Relaxed structures from a DFT study of Ti on Cu's site at the 1/2⟨110⟩ edge dislocation in Cu (Fm-3m)

They can include metastable forms and reference structures, such as a clean host or a free molecule. Learned potentials proposed many of the starting structures, and made any amorphous part.

The defect in the dipole's cell (Cu743Ti), relaxed in PBEsol with the first 500 atoms held:
744
Lattice="39.2928 0 0 0.0652 24.6673 2.1821 0 0 8.7284" pbc="T T T"
Cu 5.089 1.185 0.643
Cu 7.713 1.241 0.63
Cu 12.999 1.242 0.629
Cu 15.63 1.194 0.639
Cu 10.354 1.254 0.627
Cu 18.799 7.198 0.646
Cu 26.096 0.787 0.714
Cu 28.706 0.751 0.716
Cu 31.32 0.75 0.717
Cu 33.928 0.782 0.716
Cu 23.487 0.863 0.704
Cu 36.534 0.855 0.705
Cu 20.872 0.974 0.684
Cu 39.145 0.963 0.687
Cu 2.47 1.083 0.664
Cu 18.251 1.096 0.66
Cu 4.413 7.314 0.707
Cu 16.393 7.328 0.745
Cu 6.801 7.376 0.841
Cu 14.007 7.36 0.882
Cu 9.194 7.347 0.952
Cu 11.606 7.337 0.968
Cu 11.69 3.262 1.247
Cu 1.09 3.043 1.344
Cu 19.637 3.057 1.338
Cu 3.714 3.163 1.313
Cu 6.355 3.248 1.277
Cu 14.358 3.248 1.267
Cu 17.007 3.177 1.303
Cu 9.016 3.266 1.251
Cu 35.009 8.998 1.342
Cu 27.433 2.8 1.384
Cu 30.016 2.782 1.385
Cu 32.599 2.797 1.386
Cu 35.184 2.846 1.381
Cu 22.25 2.94 1.364
Cu 24.846 2.852 1.379
Cu 37.776 2.931 1.367
Cu 37.483 9.075 1.36
Cu 0.648 9.191 1.385
Cu 3.089 9.328 1.43
Cu 37.361 15.303 1.44
Cu 5.526 9.432 1.498
Cu 15.269 9.433 1.52
Cu 0.508 15.44 1.487
Cu 2.964 15.559 1.514
Cu 5.437 15.64 1.531
Cu 7.921 15.679 1.546
Cu 12.893 15.679 1.548
Cu 10.399 9.442 1.607
Cu 12.832 9.444 1.587
Cu 7.966 9.455 1.571
Cu 10.407 15.689 1.554
Cu 10.356 5.27 1.825
Cu 13.034 5.269 1.841
Cu 4.961 5.233 1.935
Cu 15.742 5.24 1.909
Cu 7.671 5.276 1.856
Cu 21.044 5.02 2.031
Cu 38.989 5.01 2.039
Cu 2.3 5.124 2.001
Cu 18.425 5.138 1.986
Cu 28.745 4.833 2.072
Cu 31.298 4.831 2.073
Cu 23.625 4.925 2.056
Cu 26.189 4.862 2.068
Cu 33.853 4.858 2.071
Cu 36.414 4.918 2.061
Cu 36.209 11.102 2.103
Cu 38.665 11.208 2.132
Cu 1.818 11.341 2.164
Cu 4.266 11.46 2.203
Cu 6.72 11.522 2.248
Cu 36.041 17.319 2.158
Cu 38.456 17.451 2.243
Cu 32.718 23.4 2.246
Cu 35.344 23.451 2.234
Cu 37.963 23.549 2.213
Cu 1.288 23.669 2.191
Cu 19.561 23.681 2.189
Cu 3.9 23.779 2.171
Cu 16.947 23.789 2.17
Cu 6.506 23.856 2.16
Cu 9.114 23.892 2.158
Cu 11.727 23.894 2.159
Cu 14.338 23.862 2.16
Cu 9.175 11.532 2.286
Cu 11.625 11.528 2.291
Cu 14.078 11.518 2.26
Cu 1.626 17.575 2.27
Cu 4.123 17.67 2.273
Cu 6.636 17.729 2.274
Cu 14.188 17.732 2.275
Cu 9.154 17.755 2.276
Cu 11.671 17.755 2.277
Cu 3.779 1.138 2.835
Cu 6.399 1.22 2.817
Cu 14.316 1.224 2.814
Cu 16.941 1.15 2.831
Cu 9.031 1.251 2.81
Cu 11.678 1.251 2.809
Cu 32.547 6.896 2.782
Cu 35.064 6.934 2.784
Cu 37.572 7.008 2.784
Cu 0.765 7.115 2.794
Cu 3.209 7.248 2.841
Cu 30.013 0.746 2.898
Cu 24.791 0.82 2.893
Cu 27.4 0.765 2.898
Cu 32.625 0.761 2.899
Cu 35.231 0.814 2.894
Cu 22.18 0.915 2.877
Cu 37.838 0.906 2.879
Cu 1.16 1.023 2.858
Cu 19.562 1.036 2.854
Cu 17.591 7.269 2.869
Cu 37.408 13.226 2.871
Cu 0.561 13.357 2.907
Cu 3.01 13.484 2.937
Cu 5.608 7.36 2.953
Cu 15.2 7.36 2.996
Cu 5.47 13.57 2.965
Cu 7.936 13.607 2.993
Cu 10.403 13.612 3.007
Cu 12.869 13.604 2.997
Cu 0.148 19.567 3.039
Cu 2.738 19.674 3.008
Cu 5.306 19.753 2.991
Cu 7.864 19.8 2.985
Cu 10.417 19.815 2.985
Cu 12.971 19.803 2.987
Cu 15.529 19.76 2.993
Cu 12.81 7.347 3.118
Cu 7.995 7.365 3.088
Cu 36.807 19.45 3.092
Cu 10.399 7.336 3.155
Cu 7.683 3.263 3.444
Cu 10.353 3.264 3.428
Cu 13.026 3.259 3.437
Cu 20.946 2.996 3.534
Cu 39.077 2.984 3.539
Cu 2.4 3.104 3.512
Cu 18.324 3.12 3.504
Cu 5.032 3.214 3.477
Cu 15.685 3.222 3.467
Cu 33.767 8.975 3.517
Cu 36.248 9.031 3.533
Cu 26.14 2.821 3.565
Cu 28.725 2.787 3.567
Cu 31.308 2.786 3.568
Cu 33.891 2.817 3.567
Cu 23.549 2.892 3.555
Cu 36.479 2.884 3.558
Cu 38.715 9.129 3.553
Cu 1.87 9.259 3.587
Cu 4.307 9.389 3.643
Cu 36.143 15.245 3.589
Cu 38.58 15.371 3.648
Cu 14.05 9.445 3.74
Cu 16.489 9.4 3.664
Cu 6.747 9.452 3.719
Cu 1.733 15.503 3.684
Cu 4.199 15.605 3.705
Cu 6.678 15.664 3.721
Cu 9.164 15.687 3.733
Cu 11.65 15.686 3.735
Cu 14.135 15.665 3.723
Cu 38.032 21.527 3.731
Cu 1.356 21.648 3.703
Cu 3.956 21.751 3.683
Cu 6.545 21.821 3.673
Cu 14.296 21.827 3.674
Cu 16.885 21.76 3.683
Cu 9.128 21.856 3.671
Cu 11.711 21.858 3.672
Cu 9.183 9.448 3.778
Cu 11.615 9.441 3.786
Cu 35.399 21.422 3.766
Cu 9.018 5.274 4.016
Cu 11.693 5.269 4.009
Cu 17.093 5.196 4.133
Cu 6.315 5.265 4.074
Cu 14.385 5.262 4.051
Cu 24.909 4.889 4.246
Cu 35.132 4.884 4.25
Cu 22.338 4.968 4.228
Cu 37.699 4.961 4.234
Cu 0.993 5.065 4.204
Cu 19.741 5.077 4.194
Cu 3.622 5.183 4.154
Cu 27.468 4.844 4.253
Cu 30.021 4.828 4.255
Cu 32.575 4.841 4.255
Cu 34.978 11.068 4.271
Cu 37.438 11.149 4.3
Cu 0.595 11.273 4.329
Cu 5.203 23.822 4.347
Cu 15.642 23.831 4.346
Cu 7.809 23.879 4.34
Cu 10.42 23.897 4.341
Cu 13.033 23.882 4.341
Cu 3.041 11.406 4.365
Cu 5.492 11.499 4.407
Cu 15.305 11.501 4.418
Cu 37.243 17.382 4.391
Cu 0.389 17.517 4.444
Cu 31.399 23.391 4.43
Cu 34.033 23.419 4.424
Cu 36.653 23.495 4.406
Cu 39.272 23.609 4.384
Cu 2.595 23.727 4.363
Cu 18.253 23.739 4.361
Cu 7.948 11.531 4.452
Cu 10.4 11.53 4.475
Cu 12.851 11.526 4.461
Cu 2.872 17.626 4.455
Cu 5.379 17.704 4.455
Cu 7.895 17.745 4.457
Cu 12.93 17.747 4.459
Cu 10.413 17.758 4.459
Cu 20.872 0.974 5.048
Cu 2.47 1.083 5.029
Cu 18.251 1.096 5.024
Cu 5.089 1.185 5.007
Cu 7.713 1.241 4.994
Cu 12.999 1.242 4.993
Cu 15.63 1.194 5.003
Cu 10.354 1.254 4.991
Cu 31.288 6.888 4.963
Cu 33.806 6.911 4.966
Cu 36.32 6.966 4.966
Cu 38.819 7.058 4.969
Cu 1.993 7.179 4.992
Cu 18.799 7.198 5.011
Cu 36.183 13.174 5.033
Cu 26.096 0.787 5.079
Cu 28.706 0.751 5.08
Cu 31.32 0.75 5.081
Cu 33.928 0.782 5.08
Cu 23.487 0.863 5.068
Cu 36.534 0.855 5.07
Cu 39.145 0.963 5.051
Cu 4.413 7.314 5.071
Cu 16.393 7.328 5.109
Cu 38.631 13.289 5.072
Cu 1.784 13.423 5.105
Cu 4.239 13.533 5.133
Cu 6.801 7.376 5.206
Cu 14.007 7.36 5.246
Cu 6.703 13.594 5.162
Cu 9.17 13.612 5.185
Cu 11.636 13.61 5.187
Cu 14.101 13.593 5.167
Cu 38.132 19.508 5.243
Cu 1.447 19.623 5.204
Cu 4.023 19.717 5.18
Cu 6.586 19.781 5.169
Cu 9.141 19.811 5.166
Cu 11.694 19.812 5.167
Cu 14.249 19.785 5.171
Cu 9.194 7.347 5.316
Cu 11.606 7.337 5.332
Cu 35.464 19.403 5.313
Cu 6.355 3.248 5.641
Cu 14.358 3.248 5.632
Cu 9.016 3.266 5.615
Cu 11.69 3.262 5.612
Cu 27.433 2.8 5.749
Cu 35.184 2.846 5.746
Cu 22.25 2.94 5.728
Cu 24.846 2.852 5.743
Cu 37.776 2.931 5.731
Cu 1.09 3.043 5.708
Cu 19.637 3.057 5.702
Cu 3.714 3.163 5.677
Cu 17.007 3.177 5.668
Cu 35.009 8.998 5.707
Cu 37.483 9.075 5.724
Cu 30.016 2.782 5.75
Cu 32.599 2.797 5.75
Cu 0.648 9.191 5.75
Cu 3.089 9.328 5.794
Cu 37.361 15.303 5.804
Cu 5.526 9.432 5.862
Cu 15.269 9.433 5.884
Cu 7.966 9.455 5.936
Cu 0.508 15.44 5.851
Cu 2.964 15.559 5.878
Cu 5.437 15.64 5.896
Cu 7.921 15.679 5.91
Cu 10.407 15.689 5.918
Cu 12.893 15.679 5.912
Cu 36.717 21.469 5.93
Cu 39.343 21.589 5.898
Cu 2.658 21.703 5.874
Cu 5.251 21.791 5.859
Cu 7.837 21.843 5.854
Cu 13.003 21.847 5.855
Cu 15.589 21.798 5.86
Cu 10.42 21.861 5.854
Cu 10.399 9.442 5.971
Cu 12.832 9.444 5.951
Cu 34.075 21.391 5.966
Cu 7.671 5.276 6.22
Cu 10.356 5.27 6.189
Cu 13.034 5.268 6.205
Cu 18.425 5.138 6.35
Cu 4.961 5.233 6.299
Cu 15.742 5.24 6.273
Cu 28.745 4.833 6.436
Cu 31.298 4.831 6.437
Cu 23.625 4.925 6.421
Cu 26.189 4.862 6.432
Cu 33.853 4.858 6.435
Cu 36.414 4.918 6.425
Cu 21.044 5.02 6.395
Cu 38.989 5.01 6.403
Cu 2.3 5.124 6.365
Cu 36.209 11.102 6.468
Cu 38.665 11.208 6.496
Cu 1.818 11.341 6.528
Cu 36.041 17.319 6.522
Cu 3.9 23.779 6.536
Cu 16.947 23.789 6.534
Cu 6.506 23.856 6.524
Cu 9.114 23.892 6.523
Cu 11.727 23.894 6.523
Cu 14.338 23.862 6.525
Cu 4.266 11.46 6.567
Cu 6.72 11.522 6.612
Cu 9.175 11.532 6.65
Cu 14.078 11.518 6.624
Cu 38.456 17.451 6.607
Cu 1.626 17.575 6.634
Cu 4.123 17.67 6.637
Cu 6.636 17.729 6.638
Cu 14.188 17.732 6.639
Cu 9.154 17.755 6.641
Cu 11.671 17.755 6.642
Cu 32.718 23.4 6.61
Cu 35.344 23.451 6.598
Cu 37.963 23.549 6.577
Cu 1.288 23.669 6.555
Cu 19.561 23.681 6.553
Cu 11.625 11.528 6.655
Cu 32.547 6.896 7.146
Cu 35.064 6.934 7.148
Cu 37.572 7.008 7.148
Cu 22.18 0.915 7.241
Cu 37.838 0.906 7.243
Cu 1.16 1.023 7.222
Cu 19.562 1.036 7.218
Cu 3.779 1.138 7.199
Cu 6.399 1.22 7.181
Cu 14.316 1.224 7.178
Cu 16.941 1.15 7.195
Cu 9.031 1.251 7.173
Cu 11.678 1.251 7.173
Cu 0.765 7.115 7.157
Cu 3.209 7.248 7.204
Cu 17.591 7.269 7.233
Cu 37.408 13.226 7.235
Cu 30.013 0.746 7.262
Cu 24.791 0.82 7.256
Cu 27.4 0.765 7.262
Cu 32.625 0.761 7.263
Cu 35.231 0.814 7.258
Cu 5.608 7.36 7.316
Cu 0.561 13.357 7.271
Cu 3.01 13.484 7.302
Cu 5.47 13.57 7.33
Cu 7.864 19.8 7.349
Cu 10.417 19.815 7.349
Cu 15.2 7.36 7.36
Cu 7.936 13.607 7.357
Cu 10.403 13.612 7.371
Cu 12.869 13.604 7.362
Cu 0.148 19.567 7.403
Cu 2.738 19.674 7.372
Cu 5.306 19.753 7.355
Cu 12.971 19.803 7.351
Cu 15.529 19.76 7.357
Cu 10.399 7.336 7.519
Cu 12.809 7.347 7.482
Cu 7.995 7.365 7.452
Cu 36.807 19.45 7.456
Cu 5.032 3.214 7.841
Cu 15.685 3.222 7.83
Cu 7.683 3.263 7.808
Cu 10.353 3.264 7.792
Cu 13.026 3.259 7.801
Cu 26.14 2.821 7.929
Cu 28.725 2.787 7.931
Cu 31.308 2.786 7.932
Cu 33.891 2.817 7.931
Cu 23.549 2.892 7.919
Cu 36.479 2.884 7.921
Cu 20.946 2.996 7.898
Cu 39.077 2.984 7.902
Cu 2.4 3.104 7.875
Cu 18.324 3.12 7.868
Cu 33.767 8.975 7.881
Cu 36.248 9.031 7.896
Cu 38.715 9.129 7.917
Cu 1.87 9.259 7.951
Cu 4.307 9.389 8.007
Cu 16.489 9.4 8.028
Cu 36.143 15.245 7.954
Cu 38.58 15.371 8.013
Cu 1.733 15.503 8.049
Cu 3.956 21.751 8.048
Cu 6.545 21.821 8.037
Cu 14.296 21.827 8.038
Cu 16.885 21.76 8.048
Cu 9.128 21.856 8.036
Cu 11.711 21.858 8.036
Cu 9.183 9.448 8.142
Cu 14.05 9.445 8.104
Cu 6.747 9.452 8.083
Cu 4.199 15.605 8.07
Cu 6.678 15.664 8.086
Cu 9.164 15.687 8.098
Cu 11.65 15.686 8.099
Cu 14.135 15.665 8.088
Cu 35.399 21.422 8.13
Cu 38.032 21.527 8.095
Cu 1.356 21.648 8.067
Cu 11.615 9.441 8.15
Cu 6.315 5.265 8.438
Cu 9.018 5.274 8.38
Cu 11.693 5.269 8.373
Cu 14.385 5.262 8.414
Cu 3.622 5.183 8.518
Cu 17.093 5.196 8.497
Cu 27.468 4.844 8.616
Cu 30.021 4.828 8.618
Cu 32.575 4.841 8.619
Cu 24.909 4.889 8.609
Cu 35.132 4.884 8.613
Cu 22.338 4.968 8.592
Cu 37.699 4.961 8.597
Cu 0.993 5.065 8.568
Cu 19.741 5.077 8.558
Cu 34.978 11.068 8.635
Cu 37.438 11.149 8.663
Cu 0.595 11.273 8.693
Cu 3.041 11.406 8.729
Cu 39.272 23.609 8.749
Cu 2.595 23.727 8.727
Cu 18.253 23.739 8.725
Cu 5.203 23.822 8.711
Cu 15.642 23.831 8.711
Cu 7.809 23.879 8.705
Cu 10.42 23.897 8.706
Cu 13.033 23.882 8.706
Cu 5.492 11.499 8.771
Cu 7.948 11.531 8.816
Cu 10.4 11.53 8.839
Cu 12.851 11.526 8.825
Cu 15.305 11.501 8.782
Cu 37.243 17.382 8.756
Cu 0.389 17.517 8.809
Cu 2.872 17.626 8.82
Cu 5.379 17.704 8.82
Cu 7.895 17.745 8.822
Cu 12.93 17.747 8.823
Cu 10.413 17.758 8.824
Cu 31.399 23.391 8.795
Cu 34.033 23.419 8.789
Cu 36.653 23.495 8.771
Cu 31.288 6.888 9.327
Cu 33.806 6.911 9.329
Cu 36.32 6.966 9.33
Cu 38.819 7.058 9.332
Cu 1.993 7.179 9.356
Cu 36.183 13.174 9.398
Cu 38.631 13.289 9.437
Cu 1.784 13.423 9.47
Cu 4.239 13.533 9.498
Cu 6.703 13.594 9.527
Cu 9.17 13.612 9.549
Cu 14.101 13.593 9.532
Cu 4.023 19.717 9.545
Cu 6.586 19.781 9.534
Cu 9.141 19.811 9.531
Cu 11.694 19.812 9.532
Cu 14.249 19.785 9.536
Cu 11.636 13.61 9.552
Cu 38.132 19.508 9.608
Cu 1.447 19.623 9.568
Cu 35.464 19.403 9.677
Cu 2.658 21.703 10.239
Cu 5.251 21.791 10.224
Cu 7.837 21.843 10.218
Cu 13.003 21.847 10.22
Cu 15.589 21.798 10.224
Cu 10.42 21.861 10.219
Cu 34.075 21.391 10.331
Cu 36.717 21.469 10.295
Cu 39.343 21.589 10.263
Cu 25.07 8.997 1.347
Cu 27.552 8.963 1.33
Cu 30.038 8.954 1.321
Cu 32.525 8.962 1.328
Cu 22.599 9.08 1.367
Cu 20.146 9.205 1.396
Cu 17.708 9.345 1.447
Ti 25.176 15.229 1.359
Cu 34.931 15.207 1.37
Cu 22.69 15.312 1.435
Cu 20.26 15.451 1.48
Cu 15.366 15.644 1.532
Cu 17.827 15.569 1.511
Cu 28.856 17.307 1.913
Cu 31.263 17.301 1.917
Cu 26.463 17.323 2.01
Cu 33.656 17.27 2.022
Cu 26.346 11.044 2.079
Cu 28.811 11.035 2.053
Cu 31.278 11.03 2.054
Cu 33.745 11.046 2.074
Cu 23.882 11.101 2.11
Cu 21.429 11.219 2.135
Cu 24.039 17.374 2.144
Cu 18.981 11.355 2.17
Cu 16.532 11.468 2.211
Cu 21.635 17.46 2.235
Cu 27.434 23.408 2.247
Cu 30.08 23.393 2.25
Cu 24.803 23.461 2.235
Cu 22.181 23.56 2.213
Cu 19.184 17.587 2.266
Cu 16.696 17.679 2.274
Cu 24.998 6.937 2.785
Cu 27.512 6.898 2.782
Cu 30.03 6.885 2.78
Cu 22.495 7.016 2.788
Cu 20.019 7.129 2.805
Cu 25.142 13.119 2.845
Cu 27.595 13.124 2.779
Cu 30.05 13.114 2.764
Cu 32.504 13.111 2.784
Cu 34.958 13.138 2.828
Cu 22.693 13.238 2.866
Cu 20.242 13.368 2.904
Cu 17.789 13.493 2.936
Cu 15.332 13.572 2.969
Cu 20.695 19.58 3.046
Cu 18.1 19.686 3.012
Cu 23.327 19.492 3.118
Cu 26.038 19.407 3.19
Cu 28.731 19.376 3.226
Cu 31.41 19.372 3.225
Cu 34.109 19.376 3.174
Cu 23.833 9.036 3.539
Cu 26.31 8.979 3.521
Cu 28.795 8.957 3.506
Cu 31.28 8.956 3.506
Cu 26.416 15.201 3.542
Cu 28.849 15.205 3.452
Cu 31.274 15.198 3.462
Cu 33.706 15.191 3.513
Cu 21.371 9.141 3.561
Cu 18.926 9.277 3.6
Cu 23.941 15.26 3.605
Cu 21.503 15.383 3.634
Cu 19.067 15.514 3.682
Cu 16.609 15.612 3.703
Cu 22.099 21.55 3.74
Cu 19.488 21.659 3.705
Cu 24.746 21.439 3.775
Cu 27.407 21.393 3.802
Cu 30.076 21.38 3.812
Cu 32.747 21.38 3.799
Cu 27.648 17.295 4.132
Cu 30.058 17.311 4.086
Cu 32.462 17.285 4.141
Cu 27.578 11.042 4.245
Cu 30.043 11.033 4.231
Cu 32.511 11.035 4.243
Cu 25.251 17.293 4.241
Cu 25.113 11.058 4.289
Cu 22.655 11.16 4.303
Cu 20.205 11.288 4.332
Cu 34.848 17.279 4.274
Cu 17.757 11.418 4.37
Cu 22.85 17.397 4.374
Cu 20.417 17.528 4.438
Cu 26.117 23.432 4.421
Cu 28.755 23.396 4.43
Cu 23.492 23.508 4.407
Cu 20.867 23.624 4.386
Cu 17.944 17.638 4.455
Cu 15.442 17.71 4.457
Cu 28.825 13.117 4.95
Cu 31.276 13.111 4.95
Cu 26.255 6.914 4.964
Cu 28.771 6.889 4.962
Cu 23.744 6.972 4.967
Cu 21.252 7.068 4.974
Cu 26.371 13.125 4.994
Cu 33.73 13.119 4.987
Cu 23.914 13.182 5.037
Cu 21.463 13.298 5.068
Cu 19.015 13.433 5.101
Cu 16.562 13.539 5.135
Cu 19.391 19.636 5.21
Cu 16.811 19.728 5.183
Cu 24.69 19.412 5.33
Cu 22.005 19.52 5.256
Cu 27.396 19.379 5.391
Cu 30.074 19.376 5.413
Cu 32.754 19.368 5.389
Cu 30.057 15.203 5.633
Cu 25.071 8.995 5.716
Cu 27.552 8.965 5.694
Cu 30.038 8.956 5.685
Cu 32.525 8.961 5.692
Cu 22.599 9.083 5.731
Cu 25.179 15.217 5.724
Cu 27.64 15.199 5.665
Cu 32.489 15.19 5.662
Cu 34.924 15.207 5.734
Cu 20.146 9.207 5.759
Cu 17.707 9.344 5.811
Cu 22.715 15.311 5.787
Cu 20.292 15.448 5.844
Cu 15.373 15.644 5.896
Cu 17.84 15.568 5.874
Cu 23.425 21.48 5.933
Cu 20.795 21.598 5.903
Cu 18.184 21.715 5.875
Cu 26.075 21.411 5.964
Cu 28.74 21.384 5.99
Cu 31.413 21.379 5.991
Cu 28.846 17.305 6.276
Cu 31.261 17.302 6.283
Cu 28.813 11.033 6.417
Cu 31.28 11.03 6.415
Cu 33.746 11.046 6.439
Cu 26.346 11.053 6.444
Cu 26.444 17.291 6.359
Cu 33.655 17.27 6.384
Cu 23.882 11.11 6.474
Cu 21.425 11.216 6.5
Cu 18.979 11.354 6.532
Cu 24.053 17.323 6.489
Cu 16.532 11.467 6.575
Cu 21.645 17.456 6.596
Cu 19.189 17.586 6.632
Cu 16.696 17.678 6.637
Cu 27.434 23.408 6.61
Cu 30.077 23.391 6.613
Cu 24.803 23.459 6.599
Cu 22.181 23.56 6.578
Cu 27.512 6.896 7.146
Cu 30.032 6.882 7.142
Cu 27.604 13.115 7.145
Cu 30.056 13.111 7.127
Cu 32.504 13.111 7.147
Cu 24.998 6.934 7.151
Cu 22.495 7.014 7.152
Cu 20.017 7.125 7.167
Cu 25.142 13.148 7.198
Cu 34.958 13.138 7.192
Cu 22.681 13.228 7.229
Cu 20.235 13.364 7.266
Cu 17.789 13.492 7.3
Cu 15.331 13.571 7.333
Cu 20.698 19.575 7.412
Cu 18.099 19.685 7.377
Cu 26.057 19.409 7.534
Cu 34.109 19.376 7.537
Cu 23.345 19.455 7.469
Cu 28.737 19.375 7.589
Cu 31.411 19.371 7.591
Cu 26.414 15.205 7.844
Cu 28.85 15.2 7.828
Cu 31.274 15.197 7.819
Cu 28.8 8.947 7.867
Cu 23.833 9.034 7.901
Cu 26.311 8.977 7.883
Cu 31.282 8.956 7.869
Cu 21.365 9.128 7.923
Cu 33.706 15.19 7.878
Cu 23.939 15.25 7.907
Cu 18.925 9.277 7.964
Cu 21.504 15.374 8.008
Cu 19.067 15.512 8.039
Cu 16.609 15.611 8.068
Cu 24.748 21.433 8.133
Cu 22.11 21.534 8.099
Cu 19.489 21.658 8.068
Cu 27.41 21.396 8.164
Cu 30.077 21.381 8.175
Cu 32.747 21.38 8.163
Cu 30.053 17.308 8.447
Cu 27.641 17.298 8.493
Cu 32.463 17.283 8.506
Cu 27.589 11.018 8.604
Cu 30.047 11.029 8.596
Cu 32.512 11.035 8.608
Cu 25.113 11.062 8.639
Cu 25.248 17.329 8.594
Cu 34.848 17.278 8.638
Cu 22.643 11.134 8.662
Cu 20.202 11.284 8.697
Cu 17.757 11.418 8.735
Cu 22.857 17.377 8.74
Cu 20.871 23.619 8.748
Cu 20.424 17.524 8.801
Cu 17.944 17.637 8.817
Cu 15.442 17.71 8.821
Cu 26.116 23.429 8.787
Cu 28.755 23.397 8.796
Cu 23.492 23.504 8.77
Cu 26.255 6.913 9.329
Cu 28.771 6.888 9.327
Cu 23.744 6.971 9.331
Cu 21.252 7.067 9.34
Cu 26.387 13.096 9.339
Cu 28.833 13.111 9.312
Cu 31.279 13.11 9.316
Cu 33.73 13.118 9.35
Cu 23.898 13.15 9.385
Cu 21.457 13.293 9.43
Cu 19.015 13.433 9.467
Cu 16.562 13.539 9.498
Cu 16.812 19.727 9.548
Cu 22.014 19.515 9.619
Cu 19.394 19.634 9.572
Cu 24.694 19.43 9.691
Cu 27.403 19.395 9.75
Cu 30.07 19.374 9.778
Cu 32.754 19.368 9.753
Cu 27.66 15.202 10.019
Cu 30.087 15.201 9.997
Cu 32.501 15.19 10.027
Cu 18.185 21.714 10.238
Cu 26.076 21.41 10.334
Cu 23.425 21.482 10.299
Cu 20.796 21.599 10.264
Cu 28.745 21.39 10.358
Cu 31.412 21.378 10.354
